Relaxed surfaces of Fe6Ga5 (C2/m)

Miller indices refer to the conventional cell with roughly a = 10.0 Å, b = 7.9 Å, c = 7.7 Å, beta = 108.4°. A slab's termination, or an adsorbate's site, needn't be the most stable one. Unless it was free, the lattice is the bulk crystal's, which may come from another functional.

A (31-1) slab (48 Fe and 40 Ga atoms, net moment 123.4 μB), relaxed in r2SCAN with the first 34 atoms held:
88
Lattice="8.7576 0 0 1.8453 10.8251 0 0 0 26.7168" pbc="T T F"
Fe 9.228 5.735 11.318
Fe 6.905 7.121 11.296
Ga 9.135 10.596 11.352
Fe 4.717 3.354 11.61
Fe 0.673 1.132 11.692
Fe 7.074 2.243 11.651
Ga 6.859 4.715 11.95
Fe 9.088 8.189 12.007
Fe 6.765 9.575 11.985
Ga 4.385 10.332 12.304
Fe 4.656 5.798 12.546
Ga 2.708 7.561 12.513
Ga 4.996 1.141 12.847
Ga 2.465 2.676 12.819
Fe 8.857 3.631 12.977
Fe 1.934 9.898 13.178
Fe 1.923 5.339 13.379
Ga 8.315 6.294 13.538
Ga 5.785 7.829 13.51
Ga 8.072 1.409 13.844
Fe 6.124 3.173 13.811
Ga 8.24 9.463 14.053
Fe 1.693 0.781 14.35
Ga 3.922 4.256 14.406
Fe 5.861 10.22 14.372
Fe 6.063 5.617 14.747
Fe 3.706 6.728 14.706
Fe 1.35 7.839 14.664
Fe 1.552 3.235 15.039
Ga 3.491 9.2 15.005
Fe 3.875 1.849 15.061
Ga 7.93 3.992 15.359
Ga 6.253 1.222 15.567
Fe 10.047 10.283 15.6
Fe 8.345 1.265 7.245
Ga 5.801 9.644 7.52
Ga 8.197 3.752 7.729
Fe 5.882 4.964 7.839
Ga 6.125 0.255 7.901
Ga 1.622 0.11 8.238
Ga 3.623 6.061 8.237
Fe 3.905 1.297 8.318
Fe 1.519 2.537 8.478
Fe 3.633 8.543 8.573
Fe 5.809 7.367 8.665
Fe 10.03 9.824 8.697
Fe 1.448 4.959 8.975
Fe 3.712 3.712 9.078
Ga 7.847 5.993 9.13
Ga 6.083 2.889 9.212
Fe 8.124 1.263 9.55
Ga 1.471 7.443 9.621
Ga 7.722 8.931 9.61
Fe 5.25 9.906 9.998
Fe 5.344 5.359 10.111
Fe 5.262 0.85 10.352
Ga 2.863 1.708 10.507
Ga 9.092 3.366 10.499
Fe 2.611 9.538 10.695
Ga 4.501 7.676 10.796
Ga 2.849 4.986 11.037
Ga 1.681 5.632 15.888
Ga 7.921 7.153 15.894
Fe 5.542 8.145 15.953
Fe 5.501 3.594 16.28
Fe 7.388 9.822 16.442
Ga 0.51 1.516 16.495
Ga 3.106 0.009 16.592
Fe 2.678 7.715 16.95
Ga 4.772 6.081 17.036
Ga 3.046 3.076 17.064
Fe 0.673 3.865 17.339
Fe 7.078 5.24 17.453
Fe 4.9 1.559 17.71
Fe 2.674 10.181 17.692
Fe 7.167 0.354 17.809
Ga 9.354 8.743 17.859
Fe 9.235 6.258 18.029
Fe 6.914 7.834 18.021
Ga 6.967 2.808 18.313
Ga 4.586 8.713 18.364
Fe 4.874 4.108 18.568
Ga 2.802 5.638 18.597
Fe 0.348 1.739 18.912
Ga 6.756 10.197 18.905
Ga 2.648 0.857 19.093
Fe 2.059 3.38 19.301
Ga 8.491 4.427 19.6

A (021) slab (36 Fe and 30 Ga atoms, net moment 90.7 μB), relaxed in r2SCAN:
66
Lattice="8.7576 0 0 -3.1901 9.5328 0 0 0 23.8894" pbc="T T F"
Ga 5.004 2.763 6.983
Ga -0.968 3.935 7.089
Fe 4.059 5.04 7.332
Ga -1.99 8.901 7.319
Fe 0.498 1.952 7.548
Fe 5.376 0.375 7.703
Ga 2.948 7.428 7.687
Ga 2.987 0.889 8.094
Fe 5.523 6.916 8.308
Fe 4.589 9.241 8.251
Ga 2.472 3.351 8.38
Fe 7.023 2.017 8.472
Fe 0.538 8.04 8.522
Fe 1.548 5.587 8.674
Fe 5.955 4.369 8.779
Ga -0.885 6.003 8.853
Fe 0.106 3.629 9.4
Fe 4.706 2.268 9.558
Ga 3.892 5.391 9.676
Fe -1.697 8.261 9.817
Ga 0.384 1.109 9.883
Ga 6.097 0.194 10.02
Ga 4.682 8.061 10.496
Ga 1.558 7.155 10.625
Fe 0.496 9.487 10.568
Ga 6.835 3.085 10.76
Fe 6.1 5.979 10.8
Fe 1.922 4.669 11.055
Ga 2.798 2.249 11.204
Fe 4.632 3.932 11.581
Ga -0.448 5.03 11.772
Fe 5.301 1.493 11.945
Fe 0.429 2.722 11.89
Fe 3.706 6.26 11.945
Fe 1.417 0.265 12
Ga -0.897 7.489 12.118
Fe 2.781 8.588 12.308
Ga 7.805 0.738 12.686
Fe 5.49 7.851 12.834
Fe 1.313 6.541 13.09
Ga 0.578 9.434 13.13
Fe 6.917 3.033 13.321
Ga 5.854 5.365 13.265
Ga 2.73 4.459 13.393
Ga 4.506 2.793 13.869
Ga 1.462 1.878 14.006
Fe 0.353 4.258 14.072
Ga 3.521 7.129 14.213
Fe 5.897 0.719 14.332
Fe -1.45 8.891 14.489
Ga -0.46 6.516 15.036
Fe 1.458 8.15 15.11
Fe 5.864 6.933 15.216
Fe 3.58 0.97 15.417
Fe 6.875 4.48 15.367
Ga 4.941 9.169 15.509
Fe 2.824 3.279 15.639
Fe 1.89 5.604 15.581
Ga 7.616 2.098 15.795
Fe 5.227 2.612 16.187
Ga 4.465 5.092 16.203
Fe 1.347 1.035 16.341
Ga 0.645 3.618 16.571
Fe 3.354 7.48 16.557
Ga -0.376 8.585 16.8
Ga 5.599 0.224 16.906
